Relaxed point defects in Sr2SnO4 (Cmce)

Each is one defect in a periodic cell, named by the atoms that it adds and removes. Nearby atoms may have rearranged, and its site needn't be the most stable one. Unless it was free, the lattice is the bulk crystal's, which may come from another functional.

One interstitial F atom (FO48Sn12Sr24, atomic moments summing to 0.9 μB), loosely relaxed in r2SCAN:
85
Lattice="0 0 -11.6118 8.5783 6.2671 -5.8059 8.5783 -6.2671 -5.8059" pbc="T T T"
O 15.736 -0.172 -21.732
O 14.263 2.055 -20.605
Sn 14.273 0.021 -20.311
O 14.296 -2.022 -20.033
O 12.808 0.216 -18.898
O 15.661 0.242 -18.809
O 11.395 -2.002 -17.658
Sr 14.258 -1.833 -17.479
Sr 8.585 -1.813 -17.409
Sn 11.419 0.047 -17.403
Sr 8.538 1.872 -17.326
Sr 14.16 1.912 -17.301
O 8.611 -4.211 -17.189
O 11.488 2.084 -17.094
O 12.892 -0.212 -15.997
O 7.145 -0.126 -15.989
O 10.022 -0.142 -15.924
O 15.759 0.085 -15.918
O 8.531 2.073 -14.757
Sr 8.547 -4.406 -14.586
Sr 5.717 1.865 -14.594
Sr 5.687 -1.828 -14.498
Sn 8.555 0.037 -14.513
Sn 14.264 0.034 -14.499
Sr 11.415 1.869 -14.521
O 13.964 2.043 -14.506
Sr 11.402 -1.823 -14.437
Sr 8.55 4.432 -14.445
O 8.545 -2.011 -14.32
O 11.316 4.264 -14.184
O 12.812 -0.004 -13.06
O 7.107 0.2 -13.079
O 4.234 0.353 -13.068
O 9.952 0.211 -13.024
O 15.688 0.235 -13.032
O 5.474 -1.984 -12.017
O 8.974 -4.292 -11.864
O 11.336 -2.05 -11.844
O 8.452 4.21 -11.841
Sr 2.857 -1.817 -11.723
Sr 8.617 -1.795 -11.734
Sr 14.312 -1.804 -11.7
Sn 5.676 0.009 -11.632
Sn 11.416 -0.014 -11.595
Sn 17.136 0.011 -11.598
Sr 14.228 1.855 -11.6
Sn 8.533 6.212 -11.604
Sr 8.515 1.831 -11.521
Sr 2.811 1.874 -11.533
O 11.486 2.04 -11.396
O 5.712 2.047 -11.324
F 7.348 -3.206 -10.322
O 1.426 -0.191 -10.167
O 7.164 -0.204 -10.193
O 12.871 -0.216 -10.173
O 4.293 -0.223 -10.135
O 10.015 -0.146 -10.122
O 11.306 -4.195 -8.992
O 2.829 2.049 -8.969
O 8.528 2.071 -8.988
Sr 5.739 1.853 -8.794
Sr 11.44 1.863 -8.805
Sr 8.616 -4.355 -8.651
Sr 5.813 -1.878 -8.688
Sn 2.86 0.011 -8.719
Sn 8.578 0.034 -8.682
Sr 11.394 -1.811 -8.608
Sr 8.533 4.456 -8.622
O 5.826 4.254 -8.531
O 8.721 -1.961 -8.265
O 1.381 0.169 -7.267
O 7.113 0.229 -7.278
O 4.259 0.215 -7.25
O 9.985 0.361 -7.213
O 8.518 4.241 -6.063
O 5.7 -2.014 -6.03
Sr 2.901 -1.829 -5.853
Sn 5.708 0.027 -5.823
Sr 2.927 1.86 -5.734
O 5.694 2.078 -5.564
O 1.408 -0.204 -4.385
O 4.283 -0.125 -4.349
Sn 2.832 0.035 -2.91
O 2.871 -2.01 -2.69
O 1.403 0.157 -1.452

One interstitial Fe atom (FeO48Sn12Sr24, charge +2, atomic moments summing to 3.9 μB), loosely relaxed in r2SCAN:
85
Lattice="0 0 -11.6118 8.5783 6.2671 -5.8059 8.5783 -6.2671 -5.8059" pbc="T T T"
O 15.687 -0.288 -21.758
Sn 14.237 0.047 -20.28
O 14.202 -2.001 -19.941
O 15.677 0.181 -18.807
O 12.836 0.45 -18.802
O 11.575 -1.984 -17.613
O 8.816 4.103 -17.512
Sn 11.414 0.082 -17.372
Sn 8.604 6.192 -17.376
Sr 14.189 -1.837 -17.345
Sr 14.406 1.861 -17.268
O 8.595 -4.305 -17.142
O 11.18 2.155 -16.984
O 9.993 -0.305 -15.969
O 7.143 0.001 -16.001
Fe 10.006 3.665 -15.955
O 15.718 -0.16 -15.932
O 12.846 -0.003 -15.905
O 8.825 2.158 -14.932
O 5.814 -4.223 -14.827
Sr 5.602 1.862 -14.652
Sr 8.528 -4.415 -14.559
Sr 5.809 -1.839 -14.578
Sr 11.443 -1.886 -14.487
Sn 14.322 -0.031 -14.473
Sn 8.59 0.08 -14.549
O 14.167 -2.067 -14.359
Sr 11.558 1.717 -14.395
O 11.214 4.106 -14.412
O 8.429 -1.987 -14.31
Sr 8.195 4.427 -14.115
O 10.015 0.132 -13.082
O 4.347 0.169 -13.135
O 7.18 0.449 -13.107
O 15.795 -0.067 -13.045
O 12.947 0.133 -12.962
O 5.805 -2.003 -11.976
Sr 3.228 -1.849 -12.011
O 11.448 -2.065 -11.895
Sr 8.581 -1.831 -11.74
Sr 14.189 -1.847 -11.697
O 8.591 4.227 -11.687
Sn 8.565 -6.241 -11.571
Sn 5.765 0.045 -11.643
Sn 11.427 -0.042 -11.597
Sr 2.91 1.856 -11.561
Sr 8.632 1.825 -11.462
Sr 14.366 1.809 -11.542
O 8.52 -4.203 -11.366
O 11.392 2.012 -11.424
O 5.605 2.044 -11.295
O 4.283 -0.281 -10.193
O 7.182 -0.197 -10.206
O 9.993 -0.206 -10.163
O 1.389 -0.43 -10.119
O 12.799 -0.195 -10.087
O 2.814 1.966 -8.981
Sr 11.379 1.822 -8.851
O 8.6 2.012 -8.89
O 5.825 -4.244 -8.781
Sr 5.649 1.809 -8.769
Sr 8.582 -4.441 -8.736
Sn 2.82 -0.068 -8.737
Sn 8.576 -0.042 -8.714
Sr 8.639 4.414 -8.682
Sr 5.804 -1.845 -8.613
Sr 11.415 -1.832 -8.57
O 8.566 -2.065 -8.415
O 4.233 -0.055 -7.289
O 1.393 0.135 -7.253
O 7.071 0.127 -7.335
O 10.002 0.142 -7.242
O 5.833 -2.064 -5.948
Sr 8.453 1.715 -5.907
Sr 2.784 -1.85 -5.824
Sr 8.554 -1.887 -5.825
Sn 5.683 -0.027 -5.837
Sr 2.844 1.829 -5.76
O 5.604 2.025 -5.719
O 4.265 -0.152 -4.399
O 1.411 -0.089 -4.333
O 2.902 2.062 -3.128
Sn 2.861 0.024 -2.93
O 2.84 -2.043 -2.826
O 1.487 0.129 -1.407

One interstitial Fe atom (FeO48Sn12Sr24, charge +4, atomic moments summing to 3.8 μB), loosely relaxed in r2SCAN:
85
Lattice="0 0 -11.6118 8.5783 6.2671 -5.8059 8.5783 -6.2671 -5.8059" pbc="T T T"
O 15.736 -0.319 -21.722
Sn 14.222 0.054 -20.265
O 14.174 -1.982 -19.913
O 15.647 0.196 -18.774
O 12.806 0.562 -18.784
O 11.575 -1.976 -17.571
Sn 11.427 0.062 -17.372
O 8.887 3.998 -17.395
Sn 8.605 6.176 -17.366
Sr 14.206 -1.84 -17.296
Sr 14.445 1.873 -17.268
O 8.681 -4.347 -17.121
O 11.097 2.339 -16.861
O 10.007 -0.219 -15.96
O 7.149 0.114 -15.994
Fe 10.002 3.606 -15.963
O 15.746 -0.087 -15.904
O 12.861 0.115 -15.935
O 8.907 2.336 -15.067
O 5.82 -4.231 -14.842
Sr 5.564 1.873 -14.659
Sr 5.804 -1.839 -14.63
Sn 8.582 0.065 -14.554
Sr 8.491 -4.397 -14.523
O 14.125 -2.062 -14.489
Sr 11.453 -1.905 -14.501
Sn 14.336 -0.037 -14.465
O 11.112 3.996 -14.528
O 8.435 -1.975 -14.355
Sr 11.595 1.672 -14.344
Sr 8.161 4.469 -14.052
O 4.358 0.199 -13.15
O 9.991 0.186 -13.091
O 7.2 0.563 -13.143
O 15.805 -0.239 -13.011
O 12.942 0.06 -12.972
Sr 3.268 -1.797 -12.067
O 5.833 -1.981 -12.015
O 11.383 -2.066 -11.891
Sr 14.155 -1.851 -11.689
Sr 8.607 -1.825 -11.746
Sn 5.786 0.054 -11.661
Sn 8.566 -6.229 -11.571
Sn 11.426 -0.047 -11.6
Sr 14.33 1.802 -11.55
Sr 2.937 1.869 -11.595
O 8.542 4.23 -11.623
O 11.458 2.01 -11.471
O 8.584 -4.196 -11.422
Sr 8.616 1.815 -11.43
O 5.608 2.036 -11.276
O 1.428 -0.678 -10.159
O 4.274 -0.322 -10.201
O 7.203 -0.208 -10.225
O 10.005 -0.146 -10.156
O 12.808 -0.209 -10.092
O 2.755 1.919 -8.992
Sr 11.392 1.815 -8.883
Sn 2.825 -0.093 -8.752
Sr 5.675 1.803 -8.762
O 8.554 2.01 -8.84
Sr 8.635 4.422 -8.758
Sr 8.618 -4.446 -8.738
Sn 8.583 -0.047 -8.714
O 5.862 -4.256 -8.645
Sr 5.855 -1.851 -8.628
Sr 11.401 -1.826 -8.568
O 8.624 -2.067 -8.426
O 4.201 -0.248 -7.3
O 1.354 0.028 -7.317
O 7.064 0.06 -7.345
O 10.015 0.181 -7.22
Sr 8.413 1.672 -5.973
Sn 5.673 -0.039 -5.851
O 5.567 2.01 -5.869
O 5.888 -2.063 -5.824
Sr 8.557 -1.905 -5.812
Sr 2.812 1.821 -5.773
Sr 2.793 -1.846 -5.746
O 1.426 -0.087 -4.351
O 4.265 -0.085 -4.409
O 2.843 2.071 -3.089
O 2.889 -2.036 -2.885
Sn 2.863 0.039 -2.938
O 1.495 0.028 -1.388

One interstitial Fe atom (FeO48Sn12Sr24, atomic moments summing to 2 μB), loosely relaxed in r2SCAN:
85
Lattice="0 0 -11.6118 8.5783 6.2671 -5.8059 8.5783 -6.2671 -5.8059" pbc="T T T"
O 15.699 -0.059 -21.84
O 14.324 2.066 -20.484
Sn 14.323 0.004 -20.354
O 15.842 0.096 -18.965
O 12.909 0.11 -18.931
O 11.513 -2.156 -17.88
Sr 14.323 -1.828 -17.59
Sn 11.396 -0.211 -17.434
Sr 8.602 1.877 -17.293
O 8.715 -4.205 -17.148
O 10.887 2.504 -16.646
Fe 12.384 1.599 -16.23
O 9.913 -0.592 -15.964
O 15.775 -0.283 -16.004
O 12.975 -0.488 -15.931
O 7.108 -0.25 -15.95
O 14.038 1.945 -15.122
O 11.384 -4.174 -14.801
O 8.551 1.957 -14.698
Sr 8.658 -4.42 -14.608
Sr 5.791 1.811 -14.602
Sn 8.552 -0.121 -14.512
Sn 14.339 -0.032 -14.515
Sr 8.533 4.435 -14.538
Sr 5.715 -1.815 -14.414
Sr 11.501 -1.817 -14.361
O 5.808 4.212 -14.435
O 8.367 -2.119 -14.096
Sr 11.016 2.07 -14.06
O 12.874 0.236 -13.06
O 4.317 0.277 -13.08
O 15.753 0.48 -13.13
O 9.968 0.043 -13.014
O 7.151 0.22 -13.047
O 8.717 4.185 -11.978
Sr 6.071 -4.333 -11.893
O 11.526 -2.057 -11.775
O 5.718 -1.976 -11.841
Sr 2.931 -1.724 -11.685
Sr 14.329 -1.863 -11.612
Sr 8.58 -1.823 -11.623
Sn 11.453 -0.019 -11.601
Sn 5.736 0.059 -11.609
Sn 8.638 6.21 -11.626
Sr 2.826 1.837 -11.536
Sr 8.533 1.833 -11.509
Sr 14.257 1.836 -11.494
O 8.583 -4.256 -11.358
O 11.375 2.048 -11.414
O 5.815 2.089 -11.33
O 4.285 -0.107 -10.175
O 12.877 -0.087 -10.17
O 1.414 -0.235 -10.131
O 7.141 -0.189 -10.136
O 10.03 -0.189 -10.146
O 8.594 2.045 -8.98
Sr 8.722 -4.435 -8.832
Sr 5.616 -1.904 -8.755
Sr 11.444 1.81 -8.788
Sr 5.803 1.867 -8.766
Sr 11.484 -1.862 -8.733
Sn 8.583 -0.005 -8.705
Sn 2.881 0.064 -8.689
Sr 8.571 4.414 -8.601
O 8.578 -2.058 -8.51
O 2.999 -1.925 -8.309
O 5.883 4.224 -8.283
O 10.015 0.233 -7.267
O 4.351 0.35 -7.287
O 7.196 0.21 -7.233
O 1.508 0.272 -7.204
O 5.709 -2.047 -6.139
O 8.391 4.292 -6.071
Sr 8.458 -1.877 -5.963
Sn 8.575 -6.223 -5.833
Sr 2.88 -1.797 -5.809
Sn 5.733 0.007 -5.832
Sr 2.911 1.835 -5.723
O 5.761 2.035 -5.493
O 4.287 -0.186 -4.386
O 1.437 -0.246 -4.325
O 2.791 2.021 -3.191
Sn 2.889 -0.011 -2.905
O 2.949 -2.057 -2.651
O 1.457 0.123 -1.445

One interstitial Fe atom (FeO48Sn12Sr24, charge +1, atomic moments summing to 2.9 μB), loosely relaxed in r2SCAN:
85
Lattice="0 0 -11.6118 8.5783 6.2671 -5.8059 8.5783 -6.2671 -5.8059" pbc="T T T"
O 15.677 -0.082 -21.837
Sn 14.31 0.011 -20.331
O 14.326 -2.04 -20.195
O 15.849 0.087 -18.968
O 12.929 0.214 -18.837
O 11.562 -2.171 -17.894
Sr 14.317 -1.843 -17.565
Sn 11.392 -0.243 -17.472
Sr 8.571 1.87 -17.31
O 8.699 -4.212 -17.146
O 10.944 2.407 -16.752
Fe 12.437 1.603 -16.23
O 9.966 -0.502 -15.994
O 15.744 -0.282 -16.019
O 7.129 -0.235 -15.957
O 12.891 -0.401 -15.92
O 14.051 1.953 -15.157
O 11.378 -4.184 -14.79
O 5.775 -4.199 -14.655
O 8.576 1.968 -14.699
Sr 8.673 -4.431 -14.618
Sr 5.773 1.814 -14.592
Sn 8.565 -0.103 -14.519
Sn 14.332 -0.026 -14.515
Sr 8.518 4.442 -14.525
Sr 5.714 -1.805 -14.43
Sr 11.483 -1.831 -14.346
O 8.439 -2.108 -14.143
Sr 11.011 2.07 -14.011
O 7.15 0.188 -13.056
O 4.309 0.272 -13.075
O 12.874 0.261 -13.055
O 15.746 0.475 -13.136
O 9.976 0.044 -13.015
O 8.702 4.174 -11.966
Sr 6.164 -4.308 -11.939
O 5.674 -1.997 -11.846
O 11.531 -2.046 -11.757
Sr 2.897 -1.71 -11.692
Sr 14.318 -1.861 -11.619
Sr 8.613 -1.813 -11.635
Sn 5.732 0.041 -11.608
Sn 11.455 -0.008 -11.59
Sn 8.639 6.197 -11.622
Sr 2.826 1.824 -11.533
Sr 8.515 1.824 -11.494
Sr 14.271 1.838 -11.472
O 8.601 -4.259 -11.372
O 11.368 2.056 -11.422
O 5.828 2.072 -11.333
O 4.277 -0.115 -10.179
O 1.402 -0.242 -10.128
O 7.142 -0.225 -10.137
O 10.023 -0.174 -10.148
O 12.854 -0.064 -10.13
O 8.572 2.036 -8.963
Sr 8.727 -4.433 -8.827
Sr 11.469 -1.888 -8.764
Sr 11.431 1.829 -8.798
Sr 5.793 1.858 -8.767
Sr 5.618 -1.885 -8.734
Sn 8.585 -0.012 -8.702
Sn 2.878 0.051 -8.692
Sr 8.567 4.412 -8.609
O 8.63 -2.055 -8.484
O 2.994 -1.948 -8.338
O 5.817 4.232 -8.316
O 4.353 0.32 -7.289
O 10.037 0.262 -7.261
O 1.514 0.242 -7.199
O 7.2 0.185 -7.231
O 5.719 -2.05 -6.118
O 8.392 4.284 -6.078
Sr 8.449 -1.882 -5.94
Sn 8.561 -6.229 -5.829
Sr 2.884 -1.788 -5.809
Sn 5.734 0.006 -5.827
Sr 2.907 1.829 -5.733
O 5.769 2.036 -5.503
O 4.291 -0.181 -4.38
O 1.424 -0.25 -4.317
O 2.786 2.014 -3.199
Sn 2.884 -0.011 -2.904
O 2.939 -2.053 -2.65
O 1.451 0.123 -1.439

One interstitial Fe atom (FeO48Sn12Sr24, charge +3, atomic moments summing to 4.7 μB), relaxed in r2SCAN:
85
Lattice="0 0 -11.6118 8.5783 6.2671 -5.8059 8.5783 -6.2671 -5.8059" pbc="T T T"
O 15.692 -0.298 -21.751
Sn 14.223 0.051 -20.266
O 14.206 -1.987 -19.917
O 15.667 0.209 -18.797
O 12.819 0.516 -18.774
O 11.569 -1.977 -17.591
O 8.855 4.05 -17.495
Sn 11.412 0.075 -17.362
Sn 8.615 6.162 -17.365
Sr 14.204 -1.837 -17.325
Sr 14.421 1.875 -17.264
O 8.621 -4.332 -17.14
O 11.153 2.25 -16.894
O 9.986 -0.271 -15.976
O 7.146 0.062 -16.001
Fe 10.007 3.453 -15.955
O 15.716 -0.13 -15.926
O 12.835 0.056 -15.899
O 8.856 2.254 -15.018
O 5.795 -4.226 -14.835
Sr 5.589 1.876 -14.654
Sr 8.517 -4.405 -14.551
Sr 5.794 -1.838 -14.599
Sn 8.591 0.071 -14.559
Sr 11.446 -1.892 -14.495
Sn 14.332 -0.042 -14.464
O 14.142 -2.071 -14.414
O 11.182 4.054 -14.434
O 8.434 -1.982 -14.332
Sr 11.655 1.712 -14.294
Sr 8.218 4.514 -14.101
O 4.361 0.191 -13.149
O 10.019 0.177 -13.105
O 7.203 0.513 -13.13
O 15.819 -0.135 -13.043
O 12.97 0.091 -12.935
O 5.803 -1.99 -11.999
Sr 3.205 -1.761 -12.019
O 11.4 -2.067 -11.898
Sr 8.595 -1.83 -11.747
Sr 14.179 -1.843 -11.69
Sn 5.779 0.049 -11.658
O 8.559 4.235 -11.67
Sn 8.56 -6.226 -11.562
Sn 11.426 -0.049 -11.592
Sr 2.922 1.865 -11.571
Sr 14.384 1.797 -11.54
O 11.424 2.01 -11.455
O 8.545 -4.193 -11.368
Sr 8.616 1.826 -11.444
O 5.62 2.041 -11.288
O 4.278 -0.285 -10.202
O 7.192 -0.219 -10.22
O 9.99 -0.174 -10.167
O 1.391 -0.572 -10.122
O 12.785 -0.216 -10.068
O 2.778 1.94 -8.986
Sr 11.396 1.823 -8.87
O 8.56 2.009 -8.861
Sn 2.809 -0.097 -8.75
Sr 5.635 1.796 -8.771
Sr 8.599 -4.448 -8.719
O 5.824 -4.25 -8.707
Sn 8.577 -0.049 -8.718
Sr 8.641 4.417 -8.702
Sr 5.812 -1.84 -8.622
Sr 11.397 -1.83 -8.561
O 8.617 -2.067 -8.412
O 7.053 0.079 -7.355
O 4.213 -0.119 -7.296
O 1.37 0.097 -7.273
O 10.005 0.193 -7.226
Sr 8.362 1.706 -6.004
O 5.853 -2.068 -5.892
Sr 8.549 -1.894 -5.82
Sr 2.784 -1.843 -5.805
Sn 5.672 -0.038 -5.845
Sr 2.825 1.821 -5.776
O 5.61 2.02 -5.794
O 4.259 -0.122 -4.41
O 1.408 -0.098 -4.33
O 2.881 2.073 -3.123
Sn 2.865 0.04 -2.938
O 2.871 -2.035 -2.838
O 1.513 0.098 -1.385

One interstitial Co atom (CoO48Sn12Sr24, charge +3, atomic moments summing to 2 μB), loosely relaxed in r2SCAN:
85
Lattice="0 0 -11.6118 8.5783 6.2671 -5.8059 8.5783 -6.2671 -5.8059" pbc="T T T"
O 15.72 -0.325 -21.733
Sn 14.233 0.049 -20.275
O 14.173 -1.994 -19.924
O 15.659 0.176 -18.786
O 12.825 0.517 -18.799
O 11.575 -1.963 -17.59
Sn 11.417 0.102 -17.371
O 8.865 4.045 -17.42
Sn 8.59 6.18 -17.376
Sr 14.178 -1.829 -17.312
Sr 14.437 1.863 -17.264
O 8.664 -4.341 -17.111
O 11.125 2.231 -16.954
O 9.997 -0.27 -15.964
O 7.136 0.072 -15.986
Co 10.003 3.776 -15.959
O 15.733 -0.126 -15.918
O 12.86 0.068 -15.928
O 8.882 2.234 -14.968
O 5.835 -4.226 -14.837
Sr 5.568 1.863 -14.658
Sr 5.822 -1.829 -14.61
Sr 8.5 -4.395 -14.521
Sr 11.44 -1.89 -14.506
Sn 14.319 -0.023 -14.472
Sn 8.586 0.102 -14.55
O 11.163 4.047 -14.513
O 14.13 -2.059 -14.428
Sr 11.508 1.698 -14.427
O 8.427 -1.964 -14.33
Sr 8.157 4.405 -14.066
O 4.357 0.172 -13.147
O 9.996 0.153 -13.077
O 7.185 0.518 -13.116
O 15.794 -0.172 -13.029
O 12.932 0.125 -12.98
Sr 3.266 -1.864 -12.051
O 5.83 -1.994 -11.994
O 11.426 -2.064 -11.895
Sr 8.588 -1.817 -11.744
Sr 14.15 -1.845 -11.703
Sn 8.566 -6.238 -11.574
Sn 5.77 0.05 -11.648
Sn 11.424 -0.037 -11.603
Sr 2.93 1.872 -11.595
O 8.574 4.224 -11.638
Sr 14.329 1.811 -11.546
O 8.565 -4.199 -11.416
Sr 8.629 1.813 -11.441
O 11.417 2.018 -11.437
O 5.589 2.041 -11.278
O 4.264 -0.314 -10.206
O 7.182 -0.193 -10.203
O 9.997 -0.181 -10.158
O 1.405 -0.627 -10.136
O 12.81 -0.192 -10.098
O 2.747 1.928 -9.004
Sr 11.377 1.811 -8.867
O 8.577 2.016 -8.871
Sr 5.682 1.811 -8.76
Sr 8.598 -4.443 -8.747
O 5.876 -4.243 -8.714
Sn 2.834 -0.083 -8.739
Sn 8.578 -0.04 -8.706
Sr 8.631 4.421 -8.741
Sr 5.845 -1.846 -8.611
Sr 11.41 -1.817 -8.563
O 8.584 -2.065 -8.417
O 4.223 -0.167 -7.294
O 1.374 0.058 -7.292
O 7.079 0.115 -7.322
O 10.013 0.156 -7.239
O 5.87 -2.058 -5.876
Sr 8.498 1.697 -5.883
Sr 8.56 -1.891 -5.805
Sr 2.794 -1.844 -5.762
Sn 5.684 -0.022 -5.839
Sr 2.826 1.825 -5.754
O 5.555 2.025 -5.796
O 4.259 -0.117 -4.403
O 1.416 -0.078 -4.339
O 2.859 2.069 -3.083
O 2.858 -2.043 -2.869
Sn 2.86 0.03 -2.927
O 1.492 0.06 -1.384

One interstitial Co atom (CoO48Sn12Sr24, charge +1, atomic moments summing to 2 μB), loosely relaxed in r2SCAN:
85
Lattice="0 0 -11.6118 8.5783 6.2671 -5.8059 8.5783 -6.2671 -5.8059" pbc="T T T"
O 15.581 -0.313 -21.907
O 14.335 2.031 -20.668
Sn 14.266 0.019 -20.328
O 14.233 -2.018 -19.983
O 15.79 0.2 -18.925
O 12.943 0.341 -18.777
O 11.521 -1.988 -17.627
O 8.977 4.147 -17.482
Sr 14.182 -1.837 -17.42
Sn 11.437 0.066 -17.406
Sn 8.631 6.193 -17.381
O 8.518 -4.29 -17.251
Sr 8.592 1.774 -17.317
Sr 14.416 1.802 -17.272
O 11.347 2.091 -17.057
O 9.904 -0.191 -16.061
O 15.642 -0.235 -16.046
Co 10.229 3.991 -15.955
O 7.054 -0.156 -15.91
O 12.804 -0.085 -15.869
O 8.426 2.028 -14.679
Sr 8.576 -4.433 -14.583
Sr 5.8 -1.861 -14.566
Sr 5.725 1.837 -14.604
Sr 11.429 -1.854 -14.499
Sn 14.335 -0.056 -14.491
Sn 8.566 -0.005 -14.517
Sr 11.533 1.768 -14.495
O 11.404 4.196 -14.374
O 8.535 -2.051 -14.33
O 14.182 -2.084 -14.336
Sr 8.24 4.399 -14.215
O 4.473 0.066 -13.267
O 10.119 0.122 -13.195
O 15.9 -0.102 -13.146
O 12.996 0.176 -12.951
O 7.279 0.142 -12.93
Sr 3.246 -1.945 -12.128
O 5.775 -2.083 -11.888
O 11.48 -2.057 -11.882
O 8.669 4.24 -11.75
Sr 14.162 -1.851 -11.72
Sr 8.542 -1.846 -11.709
Sn 8.592 -6.239 -11.587
Sn 5.734 -0.021 -11.624
Sn 11.43 -0.029 -11.632
Sr 8.626 1.823 -11.567
Sr 14.394 1.814 -11.59
Sr 2.946 1.852 -11.596
O 11.368 2.018 -11.454
O 5.658 2.019 -11.41
O 8.495 -4.21 -11.343
O 4.11 -0.218 -10.36
O 9.898 -0.184 -10.276
O 12.728 -0.192 -10.052
O 7.022 -0.236 -10.048
O 1.142 -0.187 -9.841
O 2.801 2.041 -9.024
O 8.516 2.023 -8.993
Sr 11.437 1.793 -8.899
O 5.855 -4.269 -8.808
Sr 5.777 1.823 -8.803
Sr 8.584 -4.439 -8.703
Sn 2.842 0.023 -8.731
Sn 8.578 -0.015 -8.715
Sr 8.646 4.404 -8.722
Sr 5.7 -1.86 -8.634
Sr 11.396 -1.829 -8.592
O 8.656 -2.047 -8.432
O 4.412 0.121 -7.442
O 10.106 0.233 -7.353
O 7.248 0.154 -7.176
O 1.59 0.196 -7.085
O 5.742 -2.05 -6.034
Sr 8.55 -1.855 -5.864
Sr 2.825 -1.845 -5.849
Sn 5.712 0.001 -5.846
Sr 2.899 1.851 -5.713
O 5.693 2.046 -5.624
O 4.171 -0.125 -4.522
O 1.307 -0.058 -4.208
O 2.909 2.066 -3.073
O 2.845 -2.053 -2.921
Sn 2.882 0.031 -2.943
O 1.624 0.119 -1.303

One interstitial Co atom (CoO48Sn12Sr24, charge -1), loosely relaxed in r2SCAN:
85
Lattice="0 0 -11.6118 8.5783 6.2671 -5.8059 8.5783 -6.2671 -5.8059" pbc="T T T"
O 15.751 -0.336 -21.747
O 14.373 1.974 -20.659
Sn 14.308 -0.039 -20.327
O 14.248 -2.063 -20.037
O 12.852 0.185 -18.87
O 15.721 0.086 -18.844
O 11.542 -2.061 -17.635
Sr 14.253 -1.839 -17.486
Sn 11.404 -0.032 -17.39
Sr 8.612 1.855 -17.408
Sn 8.571 6.246 -17.396
Sr 14.308 1.593 -17.304
O 11.253 1.983 -17.147
O 8.526 -4.243 -17.041
O 7.189 -0.052 -16.006
O 12.874 -0.119 -15.952
O 10.014 -0.367 -15.92
O 15.742 -0.26 -15.936
O 8.869 2.088 -14.918
Sr 5.62 1.893 -14.743
O 11.158 -4.161 -14.573
Sr 11.417 1.868 -14.626
Sr 8.529 -4.386 -14.464
Sr 5.779 -1.894 -14.482
Sn 14.302 0.003 -14.477
Sn 8.573 0.094 -14.504
Sr 11.488 -1.804 -14.405
Sr 8.615 4.405 -14.419
O 14.167 -2.02 -14.217
O 8.394 -1.949 -14.209
O 7.136 0.684 -13.191
O 12.843 0.278 -13.063
O 9.996 0.195 -13.014
O 15.697 0.154 -13.01
O 4.181 0.62 -13.033
O 5.042 -2.66 -12.355
O 11.49 -2.003 -11.871
O 8.666 4.179 -11.83
Sr 2.879 -1.883 -11.655
Sr 8.81 -1.857 -11.697
Sr 14.273 -1.827 -11.689
Sn 5.697 0.336 -11.682
Sn 11.46 0.051 -11.579
Sn 8.594 6.204 -11.596
Sr 14.323 1.833 -11.532
O 8.643 -4.282 -11.447
Sr 8.613 1.847 -11.434
Sr 2.664 1.873 -11.409
Co 6.146 -1.862 -11.262
O 11.463 2.077 -11.265
O 6.01 2.204 -11.106
O 7.224 -0.442 -10.159
O 1.438 -0.219 -10.159
O 12.905 -0.212 -10.176
O 10.074 -0.15 -10.097
O 4.27 0.239 -10.077
O 11.371 -4.169 -9.149
O 5.826 -4.237 -8.914
O 8.494 1.983 -8.866
Sr 8.535 -4.403 -8.84
Sn 8.589 -0.09 -8.686
Sn 2.841 0.045 -8.69
Sr 5.801 1.86 -8.654
Sr 11.506 1.887 -8.664
Sr 11.432 -1.846 -8.603
Sr 8.651 4.415 -8.63
O 2.987 -2.015 -8.508
Sr 5.624 -1.826 -8.543
O 8.78 -2.105 -8.334
O 1.407 0.054 -7.265
O 7.115 0.05 -7.261
O 4.242 0.176 -7.186
O 9.998 0.171 -7.23
O 8.623 4.227 -6.131
O 5.711 -2.05 -5.905
Sr 2.865 -1.825 -5.845
Sr 8.512 -1.848 -5.824
Sn 5.71 0.005 -5.78
Sr 2.806 1.857 -5.813
O 5.714 2.061 -5.679
O 1.444 -0.194 -4.36
O 4.325 -0.164 -4.278
Sn 2.833 0.095 -2.88
O 2.743 -1.949 -2.626
O 1.363 0.342 -1.467
